Relaxed structures from a DFT study of interstitial H in amorphous Ga2O3

They can include metastable forms and reference structures, such as a clean host or a free molecule. Learned potentials proposed many of the starting structures, and made any amorphous part.

A periodic cell (Ga72HO108, charge +1), relaxed in r2SCAN:
181
Lattice="12.9476 0 0 0 12.9476 0 0 0 12.9476" pbc="T T T"
O 0.191 8.592 0
Ga 2.133 1.087 0.053
O 12.152 6.001 0.275
O 2.587 7.038 0.3
Ga 2.056 8.791 0.309
O 10.475 0.382 0.35
Ga 12.291 10.22 0.445
O 5.996 11.597 0.4
Ga 9.124 4.827 0.47
Ga 6.417 5.93 0.546
O 4.268 9.624 0.521
O 0.396 0.869 0.728
Ga 6.995 2.542 0.914
Ga 6.228 9.715 0.862
O 0.159 3.597 0.953
O 8.178 9.65 0.988
O 3.734 3.888 1.069
O 7.417 4.438 1.103
Ga 3.309 11.108 1.146
O 10.347 3.62 1.154
O 5.553 1.426 1.429
Ga 10.017 1.814 1.404
Ga 3.566 5.736 1.417
O 9.419 6.376 1.459
Ga 11.213 6.898 1.587
O 6.75 7.445 1.568
O 10.505 8.626 1.633
O 2.637 1.561 1.809
O 1.95 9.978 1.768
Ga 8.555 8.003 1.91
Ga 5.639 12.61 1.917
Ga 0.206 1.924 2.232
O 8.332 1.925 2.228
Ga 4.211 2.551 2.248
O 12.043 10.795 2.203
Ga 0.411 4.821 2.296
O 2.113 5.522 2.598
O 3.929 12.134 2.567
O 11.326 1.566 2.739
O 4.988 5.983 2.708
O 5.976 9.707 2.709
O 12.192 6.16 2.987
Ga 5.413 7.897 3.006
O 3.562 8.043 3.041
Ga 10.663 9.816 3.065
O 6.955 12.25 3.15
O 5.795 3.297 3.156
O 0.863 0.463 3.37
H 10.046 3.892 3.37
Ga 2.749 0.492 3.498
O 0.301 3.349 3.505
Ga 0.045 11.775 3.48
Ga 7.807 0.865 3.597
Ga 2.409 9.421 3.648
O 8.285 8.495 3.713
O 9.273 10.897 3.683
Ga 6.118 4.963 3.753
Ga 7.402 10.367 3.778
O 3.814 1.985 3.993
Ga 2.604 6.672 3.953
O 7.765 5.65 4.231
O 1.318 7.972 4.155
O 11.378 8.602 4.223
O 10.036 3.656 4.319
O 1.435 10.859 4.28
Ga 10.801 1.825 4.457
Ga 12.693 7.173 4.542
O 9.387 0.684 4.618
O 11.641 11.964 4.732
O 5.774 7.63 4.834
O 6.941 1.687 5.012
Ga 5.297 2.602 4.984
Ga 7.676 7.389 5.087
Ga 0.18 3.619 5.284
Ga 9.069 4.901 5.349
O 3.525 9.784 5.275
Ga 9.789 11.731 5.31
O 2.766 0.066 5.403
O 0.597 5.501 5.358
O 5.596 4.473 5.506
O 3.182 5.916 5.467
O 6.587 10.193 5.452
O 9.592 6.726 5.742
O 12.05 1.625 5.847
Ga 10.586 8.35 5.882
Ga 2.403 11.225 5.903
Ga 5.076 9.023 6.056
O 1.722 3.164 6.209
O 8.101 12.281 6.162
Ga 8.205 1.149 6.33
O 12.154 7.49 6.339
O 9.94 9.989 6.277
Ga 12.223 12.697 6.349
Ga 2.659 1.574 6.505
O 11.788 4.111 6.516
Ga 4.718 5.745 6.486
O 4.46 2.049 6.606
Ga 2.029 5.022 6.682
O 9.558 2.277 6.859
O 7.5 7.507 6.939
O 0.723 11.773 6.87
Ga 6.802 11.297 7.001
O 8.447 4.736 7.064
Ga 12.219 5.853 7.178
O 10.596 12.343 7.158
O 4.711 7.408 7.296
Ga 11.258 2.653 7.49
O 7.237 1.891 7.748
O 3.595 4.814 7.71
O 5.606 9.891 7.731
O 3.027 11.05 7.727
Ga 9.039 6.46 7.793
O 5.608 12.519 7.922
Ga 5.509 1.428 7.971
Ga 9.934 10.797 7.975
O 1.918 0.984 8.148
O 0.878 5.629 8.061
Ga 8.501 3.249 8.24
Ga 7.575 8.889 8.18
O 10.83 5.981 8.33
O 8.09 10.662 8.312
O 9.44 8.297 8.369
Ga 1.685 12.089 8.464
O 12.178 1.754 8.845
Ga 4.551 11.213 8.786
O 10.222 3.437 9.084
Ga 5.1 7.177 9.074
Ga 3.795 3.972 9.308
O 4.553 2.245 9.363
O 5.526 5.397 9.376
O 10.954 10.231 9.428
O 1.831 3.48 9.476
O 6.682 8.019 9.526
Ga 0.985 1.851 9.556
O 8.672 5.946 9.59
O 7.478 3.435 9.829
Ga 0.884 5.035 9.832
O 0.714 11.335 9.809
Ga 10.341 8.528 9.956
O 3.256 12.366 10
Ga 10.718 1.928 10.14
Ga 10.524 5.326 10.089
Ga 7.135 5.164 10.25
O 8.967 1.221 10.299
O 4.089 7.748 10.538
O 5.263 10.739 10.495
Ga 4.167 0.902 10.651
O 12.273 4.714 10.707
O 11.382 7.261 10.673
Ga 11.941 11.242 10.66
O 11.145 12.9 10.824
O 6.016 0.542 10.852
O 1.391 6.473 10.918
Ga 7.266 2.037 11.013
O 3.497 4.667 11.012
O 1.022 0.924 11.158
Ga 7.374 7.888 11.206
O 8.961 8.747 11.206
Ga 1.873 11.505 11.312
Ga 4.423 9.37 11.523
Ga 6.419 11.818 11.532
Ga 3.221 6.45 11.563
O 2.52 9.734 11.643
O 11.54 2.36 11.741
O 8.275 11.628 11.698
O 9.991 4.751 11.817
Ga 12.79 7.057 11.829
Ga 9.319 0.242 11.856
O 7.312 6.162 11.854
O 3.457 1.944 11.968
O 6.224 8.946 12.116
Ga 12.257 0.671 12.232
O 6.086 3.162 12.15
O 10.888 10.355 12.195
Ga 4.324 3.604 12.298
O 0.154 11.467 12.257
Ga 9.112 10.121 12.436
O 8.082 1.597 12.639
Ga 11.731 4.057 12.571
O 2.822 12.284 12.766
O 4.737 5.888 12.858

A periodic cell (Ga72HO108, charge +1), relaxed in HSE06:
181
Lattice="12.9476 0 0 0 12.9476 0 0 0 12.9476" pbc="T T T"
Ga 2.141 1.085 0.06
O 10.481 0.406 0.343
O 12.136 6.014 0.27
O 2.626 7.048 0.296
Ga 2.055 8.786 0.306
Ga 12.296 10.219 0.44
O 6.014 11.612 0.395
Ga 9.131 4.827 0.47
Ga 6.431 5.925 0.52
O 4.284 9.652 0.514
O 0.399 0.906 0.713
Ga 7.001 2.535 0.901
Ga 6.235 9.738 0.851
O 0.143 3.615 0.97
O 8.178 9.626 0.969
O 10.345 3.615 1.139
O 3.728 3.876 1.077
O 7.421 4.429 1.069
Ga 3.304 11.107 1.144
Ga 10.017 1.818 1.41
Ga 3.573 5.723 1.42
O 5.572 1.431 1.458
O 9.415 6.369 1.467
Ga 11.206 6.89 1.596
O 6.746 7.41 1.582
O 10.497 8.611 1.648
O 2.656 1.55 1.808
O 1.962 9.966 1.767
Ga 8.545 7.993 1.913
Ga 5.643 12.609 1.918
Ga 0.192 1.928 2.234
O 8.332 1.917 2.222
O 12.045 10.781 2.2
Ga 4.22 2.547 2.255
Ga 0.42 4.82 2.318
O 2.114 5.539 2.597
O 3.933 12.134 2.556
O 11.32 1.587 2.749
O 6 9.701 2.693
O 4.945 5.994 2.75
O 12.202 6.162 2.989
Ga 5.417 7.905 3.003
O 3.572 8.066 3.054
Ga 10.665 9.807 3.064
O 6.961 12.25 3.144
O 5.779 3.317 3.177
O 0.865 0.447 3.336
H 10.035 3.889 3.388
Ga 2.749 0.492 3.489
O 0.313 3.342 3.515
Ga 0.044 11.767 3.476
Ga 7.805 0.865 3.594
O 8.283 8.491 3.712
Ga 2.405 9.418 3.659
O 9.276 10.882 3.692
Ga 6.085 4.979 3.781
Ga 7.403 10.367 3.779
Ga 2.642 6.675 3.95
O 3.822 1.971 3.992
O 7.739 5.654 4.249
O 1.339 7.957 4.169
O 11.392 8.599 4.219
O 10.022 3.658 4.333
O 1.429 10.854 4.281
Ga 10.789 1.823 4.466
Ga 12.71 7.171 4.541
O 9.381 0.68 4.615
O 11.64 11.965 4.724
O 5.777 7.655 4.831
O 6.937 1.68 5.008
Ga 5.295 2.599 4.987
Ga 7.667 7.396 5.087
Ga 0.185 3.609 5.291
Ga 9.053 4.91 5.347
O 3.519 9.793 5.284
Ga 9.789 11.725 5.312
O 2.742 0.069 5.395
O 0.589 5.489 5.371
O 6.583 10.205 5.447
O 5.579 4.472 5.529
O 3.178 5.916 5.48
O 9.594 6.723 5.737
O 12.04 1.615 5.845
Ga 10.593 8.341 5.867
Ga 2.397 11.229 5.904
Ga 5.071 9.034 6.054
O 1.724 3.159 6.213
O 8.105 12.282 6.168
Ga 8.195 1.148 6.329
O 12.152 7.476 6.328
O 9.956 9.977 6.274
Ga 12.22 12.688 6.34
Ga 2.654 1.567 6.506
O 11.799 4.096 6.522
Ga 4.699 5.734 6.518
O 4.455 2.03 6.601
Ga 2.02 5.02 6.682
O 9.551 2.263 6.867
O 7.516 7.512 6.935
O 0.722 11.777 6.87
Ga 6.804 11.295 6.999
O 8.456 4.734 7.063
O 10.6 12.324 7.146
Ga 12.22 5.844 7.171
O 4.719 7.407 7.297
Ga 11.246 2.65 7.491
O 7.228 1.899 7.741
O 3.575 4.806 7.727
O 5.601 9.9 7.722
O 3.029 11.066 7.727
Ga 9.051 6.458 7.787
O 5.616 12.518 7.926
Ga 5.506 1.424 7.968
Ga 9.943 10.784 7.968
O 1.906 0.981 8.149
O 0.873 5.624 8.064
Ga 8.496 3.249 8.238
Ga 7.593 8.882 8.176
O 10.835 5.975 8.324
O 8.099 10.65 8.293
O 9.45 8.295 8.371
Ga 1.681 12.086 8.465
O 12.166 1.762 8.846
Ga 4.555 11.216 8.783
O 10.215 3.437 9.078
Ga 5.107 7.19 9.075
Ga 3.751 3.943 9.311
O 4.537 2.234 9.354
O 5.539 5.419 9.356
O 10.954 10.238 9.432
O 1.811 3.479 9.496
O 6.685 8.038 9.522
Ga 0.97 1.847 9.553
O 8.681 5.948 9.58
O 7.478 3.439 9.831
Ga 0.874 5.044 9.834
O 0.716 11.335 9.812
Ga 10.346 8.536 9.955
O 3.259 12.364 10.007
Ga 10.713 1.942 10.141
Ga 10.524 5.335 10.088
Ga 7.138 5.176 10.223
O 8.974 1.229 10.305
O 4.095 7.748 10.544
O 5.265 10.744 10.498
Ga 4.165 0.9 10.653
O 12.268 4.732 10.71
O 11.392 7.273 10.66
Ga 11.944 11.251 10.664
O 6.015 0.545 10.846
O 11.149 12.905 10.833
O 1.393 6.465 10.932
Ga 7.265 2.039 11.012
O 3.515 4.666 11.006
O 1.015 0.924 11.149
Ga 7.374 7.901 11.199
O 8.963 8.753 11.198
Ga 1.872 11.5 11.312
Ga 4.426 9.375 11.526
Ga 6.425 11.828 11.526
Ga 3.229 6.446 11.559
O 11.546 2.378 11.729
O 2.528 9.736 11.652
O 8.28 11.633 11.702
O 9.994 4.767 11.817
O 7.304 6.173 11.829
Ga 12.784 7.058 11.827
Ga 9.323 0.247 11.856
O 3.453 1.943 11.965
O 6.22 8.939 12.12
Ga 12.263 0.697 12.219
O 6.075 3.137 12.156
O 10.89 10.355 12.2
Ga 4.323 3.604 12.305
O 0.157 11.459 12.253
Ga 9.115 10.121 12.43
O 8.079 1.591 12.631
Ga 11.727 4.068 12.575
O 2.808 12.281 12.769
O 4.744 5.848 12.865
O 0.197 8.591 12.942

A periodic cell (Ga72HO108, charge +1), relaxed in r2SCAN:
181
Lattice="12.9476 0 0 0 12.9476 0 0 0 12.9476" pbc="T T T"
Ga 2.106 1.062 0.052
O 10.409 0.311 0.299
O 12.191 5.99 0.274
O 2.62 7.045 0.291
Ga 2.047 8.783 0.29
Ga 9.212 4.901 0.515
Ga 6.415 5.914 0.48
O 4.299 9.639 0.539
Ga 12.2 10.113 0.481
O 6.085 11.563 0.454
O 0.377 0.819 0.768
Ga 6.238 9.688 0.897
Ga 9.669 1.833 1.021
O 0.192 3.592 0.957
O 8.227 9.537 1.044
O 10.375 3.573 1.093
O 3.595 3.869 1.063
O 7.514 4.585 1.136
Ga 6.894 2.707 1.151
Ga 3.295 11.086 1.175
O 5.48 1.356 1.348
Ga 3.548 5.718 1.428
O 9.512 6.52 1.445
O 10.86 8.803 1.458
Ga 11.32 7.013 1.553
O 6.662 7.403 1.58
O 1.939 9.948 1.764
O 2.548 1.572 1.854
Ga 5.637 12.596 1.941
Ga 8.42 7.905 1.989
Ga 0.37 1.953 2.234
Ga 4.192 2.518 2.179
O 12.055 10.914 2.197
O 8.321 1.94 2.322
Ga 0.412 4.843 2.288
H 11.108 2.792 2.43
O 2.087 5.575 2.592
O 3.912 12.125 2.59
O 11.311 1.857 2.709
O 5.995 9.667 2.741
O 5.885 3.327 2.778
O 4.894 5.969 2.783
O 12.227 6.201 2.955
Ga 5.373 7.869 3.047
Ga 10.707 9.867 3.023
O 3.542 8.072 3.054
O 6.934 12.23 3.197
O 0.855 0.511 3.448
Ga 2.763 0.485 3.541
O 0.391 3.378 3.508
Ga 0.063 11.81 3.486
Ga 7.834 0.82 3.627
Ga 6.128 4.89 3.648
Ga 2.394 9.431 3.662
O 9.266 10.875 3.676
O 8.267 8.446 3.753
Ga 7.402 10.345 3.815
O 3.936 1.966 3.948
Ga 2.596 6.692 3.953
O 11.311 8.554 4.143
O 7.714 5.607 4.244
O 1.307 7.994 4.197
O 1.479 10.912 4.262
Ga 10.69 1.976 4.508
O 10.156 3.698 4.455
Ga 12.683 7.164 4.535
O 9.411 0.669 4.647
O 11.644 11.913 4.728
O 5.741 7.599 4.871
O 6.942 1.721 4.996
Ga 5.269 2.518 5.107
Ga 7.644 7.315 5.121
Ga 0.144 3.612 5.285
Ga 9.083 4.818 5.306
O 3.52 9.784 5.301
Ga 9.789 11.719 5.314
O 2.785 0.09 5.428
O 5.502 4.385 5.366
O 0.553 5.501 5.379
O 3.144 5.921 5.469
O 6.589 10.161 5.484
O 9.537 6.699 5.744
Ga 10.526 8.31 5.807
O 12.014 1.601 5.855
Ga 2.419 11.236 5.914
Ga 5.061 9.007 6.087
O 1.724 3.154 6.182
O 9.904 9.951 6.242
O 8.067 12.283 6.152
O 12.104 7.491 6.309
Ga 12.21 12.685 6.325
Ga 8.185 1.147 6.355
Ga 4.708 5.718 6.415
Ga 2.607 1.569 6.566
O 4.423 1.99 6.682
O 11.907 4.062 6.661
Ga 2.021 5.001 6.685
O 0.728 11.775 6.859
O 9.558 2.155 7.039
O 7.459 7.459 6.966
Ga 6.806 11.277 7.027
O 8.434 4.693 7.056
Ga 12.241 5.861 7.179
O 10.6 12.274 7.15
O 4.695 7.364 7.29
Ga 11.279 2.594 7.513
O 7.182 1.943 7.716
O 3.628 4.748 7.661
O 3.042 11.082 7.74
Ga 9.037 6.412 7.765
O 5.587 9.886 7.753
Ga 5.504 1.403 8.049
Ga 9.959 10.713 7.954
O 5.647 12.506 7.995
O 0.917 5.673 8.068
O 1.876 0.968 8.189
Ga 7.579 8.86 8.171
Ga 8.491 3.244 8.27
O 10.837 5.981 8.322
O 8.107 10.631 8.309
O 9.431 8.273 8.352
Ga 1.669 12.074 8.465
Ga 4.552 11.216 8.827
O 12.153 1.748 8.922
O 10.2 3.467 9.149
Ga 5.103 7.143 9.062
Ga 3.83 3.97 9.297
O 4.566 2.232 9.427
O 1.838 3.458 9.449
O 5.525 5.359 9.367
O 10.991 10.167 9.413
O 6.664 8.02 9.518
Ga 0.968 1.847 9.603
O 8.667 5.922 9.571
Ga 0.905 5.016 9.816
O 0.757 11.29 9.821
O 7.483 3.386 9.892
Ga 10.354 8.467 9.922
O 3.294 12.372 10.043
Ga 10.536 5.31 10.081
Ga 10.693 1.995 10.197
Ga 7.14 5.132 10.238
O 8.973 1.206 10.456
O 5.289 10.734 10.528
O 4.125 7.728 10.551
Ga 4.204 0.895 10.73
O 12.3 4.667 10.703
O 11.404 7.218 10.65
Ga 12 11.148 10.662
O 11.205 12.822 10.777
O 1.406 6.459 10.898
O 6.062 0.568 10.996
O 3.474 4.667 10.988
O 1.012 0.897 11.197
Ga 7.296 2.088 11.199
Ga 7.373 7.878 11.176
O 8.996 8.66 11.209
Ga 1.887 11.478 11.341
Ga 4.455 9.354 11.543
Ga 3.219 6.445 11.554
O 2.563 9.722 11.645
Ga 6.432 11.8 11.578
O 8.278 11.499 11.686
Ga 9.508 12.877 11.669
O 11.542 2.314 11.792
O 10.029 4.793 11.834
O 7.29 6.162 11.811
Ga 12.812 7.023 11.802
O 3.432 1.945 12.002
O 6.26 8.933 12.141
O 10.851 10.41 12.167
Ga 12.256 0.611 12.261
O 6.05 3.235 12.252
Ga 4.28 3.632 12.312
O 0.154 11.387 12.274
Ga 9.125 9.991 12.469
Ga 11.764 4.043 12.57
O 8.138 1.94 12.832
O 2.826 12.273 12.795
O 4.72 5.818 12.867
O 0.219 8.575 12.857

A periodic cell (Ga72HO108, charge +1), relaxed in HSE06:
181
Lattice="12.9476 0 0 0 12.9476 0 0 0 12.9476" pbc="T T T"
Ga 2.108 1.056 0.054
O 10.407 0.335 0.288
O 12.179 5.999 0.271
O 2.646 7.052 0.289
Ga 2.04 8.776 0.29
O 6.104 11.577 0.447
Ga 9.22 4.905 0.522
Ga 6.42 5.911 0.461
O 4.319 9.666 0.53
Ga 12.197 10.104 0.481
O 0.376 0.842 0.753
Ga 6.247 9.709 0.885
Ga 9.65 1.84 1.007
O 0.177 3.606 0.975
O 8.229 9.518 1.026
Ga 6.89 2.714 1.149
O 10.369 3.567 1.091
O 3.587 3.864 1.067
O 7.519 4.586 1.108
Ga 3.293 11.085 1.172
O 5.489 1.359 1.365
Ga 3.551 5.71 1.431
O 9.513 6.521 1.455
O 10.871 8.797 1.466
Ga 11.32 7.009 1.562
O 6.658 7.377 1.589
O 1.957 9.934 1.765
O 2.555 1.568 1.851
Ga 5.643 12.596 1.938
Ga 8.408 7.898 1.988
Ga 0.359 1.952 2.235
Ga 4.197 2.515 2.178
O 12.061 10.902 2.199
O 8.313 1.928 2.314
Ga 0.421 4.839 2.312
H 11.099 2.788 2.42
O 2.089 5.587 2.592
O 3.916 12.13 2.575
O 11.317 1.868 2.718
O 6.02 9.662 2.726
O 5.881 3.351 2.761
O 4.867 5.977 2.81
O 12.239 6.203 2.958
Ga 5.378 7.877 3.043
Ga 10.715 9.861 3.025
O 3.552 8.086 3.069
O 6.941 12.23 3.19
O 0.861 0.496 3.42
Ga 2.766 0.488 3.53
O 0.398 3.371 3.518
Ga 0.063 11.803 3.485
Ga 7.835 0.818 3.627
Ga 6.104 4.895 3.662
O 8.271 8.44 3.749
Ga 2.392 9.426 3.675
O 9.271 10.861 3.686
Ga 7.406 10.346 3.815
O 3.948 1.96 3.943
Ga 2.628 6.691 3.952
O 11.325 8.551 4.143
O 1.327 7.978 4.209
O 7.693 5.605 4.261
O 1.473 10.903 4.266
Ga 10.686 1.975 4.507
O 10.139 3.688 4.479
Ga 12.7 7.162 4.537
O 9.407 0.67 4.648
O 11.644 11.915 4.724
O 5.75 7.625 4.864
O 6.937 1.714 4.994
Ga 5.265 2.508 5.115
Ga 7.641 7.319 5.117
Ga 0.15 3.608 5.292
Ga 9.072 4.825 5.307
O 3.517 9.792 5.309
Ga 9.79 11.715 5.319
O 2.768 0.096 5.418
O 5.487 4.375 5.374
O 0.552 5.491 5.391
O 3.142 5.915 5.478
O 6.588 10.175 5.478
O 9.537 6.698 5.739
Ga 10.533 8.302 5.796
O 12.002 1.592 5.857
Ga 2.416 11.242 5.913
Ga 5.063 9.017 6.081
O 1.724 3.149 6.189
O 9.922 9.94 6.242
O 8.073 12.286 6.158
O 12.103 7.476 6.301
Ga 12.207 12.677 6.32
Ga 8.181 1.148 6.355
Ga 4.693 5.699 6.438
Ga 2.6 1.562 6.569
O 4.417 1.968 6.68
O 11.913 4.051 6.665
Ga 2.012 4.999 6.687
O 0.73 11.784 6.86
O 7.476 7.466 6.96
Ga 6.811 11.275 7.025
O 9.55 2.142 7.061
O 8.438 4.694 7.057
O 10.604 12.256 7.143
Ga 12.24 5.853 7.179
O 4.71 7.353 7.286
Ga 11.271 2.589 7.507
O 7.171 1.954 7.705
O 3.613 4.738 7.672
O 5.584 9.892 7.743
O 3.046 11.098 7.737
Ga 9.044 6.412 7.761
Ga 5.503 1.399 8.048
Ga 9.968 10.699 7.95
O 5.657 12.505 7.999
O 0.911 5.665 8.072
O 1.863 0.967 8.191
Ga 7.592 8.853 8.168
Ga 8.485 3.247 8.27
O 10.838 5.98 8.32
O 8.115 10.62 8.291
O 9.438 8.273 8.356
Ga 1.67 12.072 8.468
Ga 4.557 11.219 8.823
O 12.139 1.766 8.929
O 10.188 3.48 9.149
Ga 5.106 7.148 9.06
Ga 3.806 3.953 9.302
O 4.556 2.224 9.42
O 5.527 5.369 9.354
O 10.993 10.171 9.419
O 1.827 3.459 9.47
O 6.664 8.03 9.511
Ga 0.955 1.848 9.601
O 8.668 5.924 9.565
Ga 0.898 5.021 9.82
O 0.762 11.29 9.823
O 7.479 3.389 9.893
Ga 10.357 8.473 9.924
O 3.299 12.369 10.047
Ga 10.533 5.317 10.082
Ga 10.682 2.022 10.198
Ga 7.137 5.14 10.218
O 8.981 1.216 10.466
O 5.289 10.737 10.529
O 11.408 7.227 10.643
O 4.129 7.727 10.552
Ga 4.2 0.893 10.728
O 12.296 4.684 10.709
Ga 12.007 11.149 10.67
O 11.215 12.82 10.789
O 1.408 6.451 10.909
O 6.06 0.572 10.992
O 3.488 4.667 10.987
O 1.002 0.906 11.193
Ga 7.287 2.096 11.202
Ga 7.372 7.886 11.168
O 8.993 8.666 11.2
Ga 1.885 11.46 11.345
Ga 4.46 9.356 11.545
Ga 3.224 6.443 11.553
Ga 6.436 11.807 11.57
O 2.571 9.714 11.655
O 8.283 11.507 11.683
Ga 9.518 12.878 11.662
O 11.54 2.335 11.784
O 10.033 4.808 11.842
O 7.272 6.171 11.788
Ga 12.807 7.021 11.8
O 3.428 1.938 12.001
O 6.261 8.93 12.142
Ga 12.256 0.643 12.249
O 10.849 10.411 12.175
O 6.036 3.223 12.258
Ga 4.271 3.628 12.318
O 0.16 11.359 12.27
Ga 9.124 9.994 12.46
Ga 11.763 4.058 12.576
O 8.128 1.952 12.828
O 2.81 12.266 12.795
O 4.721 5.797 12.876
O 0.22 8.566 12.859

A periodic cell (Ga72HO108, charge -1), relaxed in r2SCAN:
181
Lattice="12.9476 0 0 0 12.9476 0 0 0 12.9476" pbc="T T T"
O 2.664 7.08 0.249
O 10.485 0.406 0.296
O 12.122 6.014 0.262
Ga 2.059 8.807 0.286
Ga 12.291 10.198 0.444
O 6.002 11.613 0.395
Ga 9.151 4.785 0.529
O 4.263 9.641 0.51
O 0.447 0.878 0.635
Ga 6.428 5.908 0.554
Ga 7.026 2.514 0.895
O 0.185 3.622 0.859
Ga 6.223 9.725 0.851
O 8.164 9.653 0.999
O 10.409 3.564 1.079
O 3.659 3.871 1.072
O 7.425 4.406 1.101
Ga 3.313 11.12 1.133
Ga 3.559 5.736 1.389
O 5.581 1.434 1.456
Ga 10.121 1.793 1.453
O 9.389 6.367 1.477
Ga 11.186 6.872 1.598
O 6.716 7.439 1.573
O 10.476 8.608 1.637
O 1.928 10.01 1.74
O 2.672 1.506 1.763
Ga 8.521 7.99 1.936
Ga 5.665 12.616 1.928
Ga 0.356 1.919 2.155
O 8.393 1.898 2.192
Ga 4.204 2.546 2.236
Ga 0.452 4.788 2.249
O 12.022 10.773 2.198
O 2.082 5.646 2.51
O 11.512 1.28 2.593
O 3.956 12.109 2.565
O 4.899 6.033 2.721
O 5.96 9.741 2.692
O 12.209 6.13 2.947
Ga 5.378 7.938 3.009
O 3.527 8.103 3.026
Ga 10.629 9.803 3.061
O 6.997 12.276 3.144
O 5.736 3.356 3.161
O 0.921 0.406 3.304
O 0.76 3.292 3.367
Ga 0.041 11.768 3.435
Ga 2.779 0.45 3.493
Ga 7.874 0.891 3.6
Ga 2.361 9.43 3.643
O 8.245 8.557 3.713
O 9.286 10.935 3.689
Ga 6.033 5.023 3.782
Ga 7.398 10.392 3.767
Ga 2.59 6.696 3.925
O 3.857 1.907 3.962
O 7.597 5.805 4.227
O 1.287 7.981 4.165
O 11.375 8.596 4.203
O 11.295 3.261 4.301
O 1.381 10.841 4.291
Ga 11.153 1.392 4.377
Ga 12.675 7.12 4.52
O 9.449 0.734 4.639
H 10.497 3.765 4.668
O 11.636 12.084 4.701
O 5.707 7.728 4.839
O 6.952 1.709 4.98
Ga 5.292 2.612 4.969
Ga 0.058 3.659 5.079
Ga 7.623 7.45 5.136
O 0.569 5.478 5.229
Ga 8.923 4.794 5.294
O 3.494 9.802 5.276
Ga 9.758 11.744 5.348
O 2.708 0.047 5.408
O 6.553 10.279 5.435
O 5.508 4.48 5.52
O 3.121 5.924 5.45
O 9.412 6.876 5.818
Ga 10.54 8.33 5.839
Ga 2.383 11.203 5.916
O 12.16 1.378 6.002
O 1.64 3.157 6.098
Ga 5.046 9.056 6.063
O 9.929 9.988 6.242
O 8.097 12.362 6.152
Ga 8.23 1.243 6.323
O 12.085 7.409 6.296
Ga 2.576 1.6 6.452
Ga 4.629 5.747 6.51
Ga 12.246 12.514 6.451
O 4.4 2.041 6.563
Ga 1.922 4.981 6.613
O 12.003 4.051 6.718
O 0.735 11.576 6.924
O 7.327 7.605 6.986
Ga 6.793 11.37 6.969
O 9.581 2.219 7.081
O 8.245 4.843 7.165
Ga 12.122 5.828 7.243
O 10.593 12.239 7.191
O 4.6 7.428 7.299
Ga 11.359 2.505 7.367
O 7.187 1.99 7.689
O 3.498 4.791 7.686
O 5.597 9.927 7.724
O 3.064 11.054 7.733
Ga 8.922 6.525 7.773
Ga 5.484 1.476 7.921
O 5.603 12.562 7.909
O 0.86 5.712 8.031
Ga 9.895 10.688 7.986
O 1.827 0.966 8.095
Ga 8.491 3.348 8.245
Ga 7.463 8.972 8.205
O 8.046 10.731 8.301
O 10.734 6.097 8.354
O 9.347 8.407 8.387
Ga 1.716 12.072 8.481
Ga 4.571 11.249 8.792
O 12.109 1.776 8.894
Ga 5.069 7.201 9.052
O 10.138 3.601 9.197
O 4.51 2.261 9.322
Ga 3.713 3.966 9.284
O 1.764 3.482 9.448
O 5.477 5.424 9.352
O 10.956 10.202 9.442
Ga 0.929 1.843 9.527
O 8.594 6.104 9.643
O 6.592 8.103 9.563
O 7.43 3.459 9.839
Ga 0.834 5.061 9.779
O 0.717 11.312 9.805
Ga 10.289 8.516 9.958
O 3.259 12.388 9.969
Ga 10.654 2.069 10.118
Ga 10.442 5.346 10.089
Ga 7.094 5.192 10.221
O 8.965 1.253 10.277
O 4.062 7.759 10.528
O 5.268 10.76 10.503
Ga 4.162 0.93 10.618
O 12.242 4.783 10.695
O 11.353 7.293 10.685
Ga 11.935 11.224 10.665
O 6.002 0.551 10.811
O 11.139 12.868 10.816
O 1.363 6.485 10.894
Ga 7.248 2.049 10.998
O 3.453 4.67 10.988
O 1.036 0.881 11.098
Ga 7.368 7.867 11.193
O 8.935 8.756 11.23
Ga 1.86 11.506 11.307
Ga 3.182 6.455 11.509
Ga 4.431 9.371 11.513
Ga 6.425 11.85 11.532
O 2.527 9.743 11.621
O 11.574 2.384 11.682
O 8.277 11.63 11.681
Ga 9.337 0.248 11.81
O 9.963 4.796 11.842
Ga 12.759 7.048 11.815
O 3.464 1.981 11.93
O 7.259 6.157 11.853
O 6.213 8.93 12.123
Ga 12.246 0.693 12.182
O 6.069 3.142 12.163
O 10.878 10.344 12.216
Ga 4.33 3.667 12.306
O 0.164 11.429 12.254
Ga 11.726 4.072 12.542
Ga 9.1 10.128 12.45
O 8.029 1.528 12.604
O 2.86 12.282 12.726
O 4.752 5.774 12.84
Ga 2.172 1.087 12.941
O 0.201 8.579 12.941
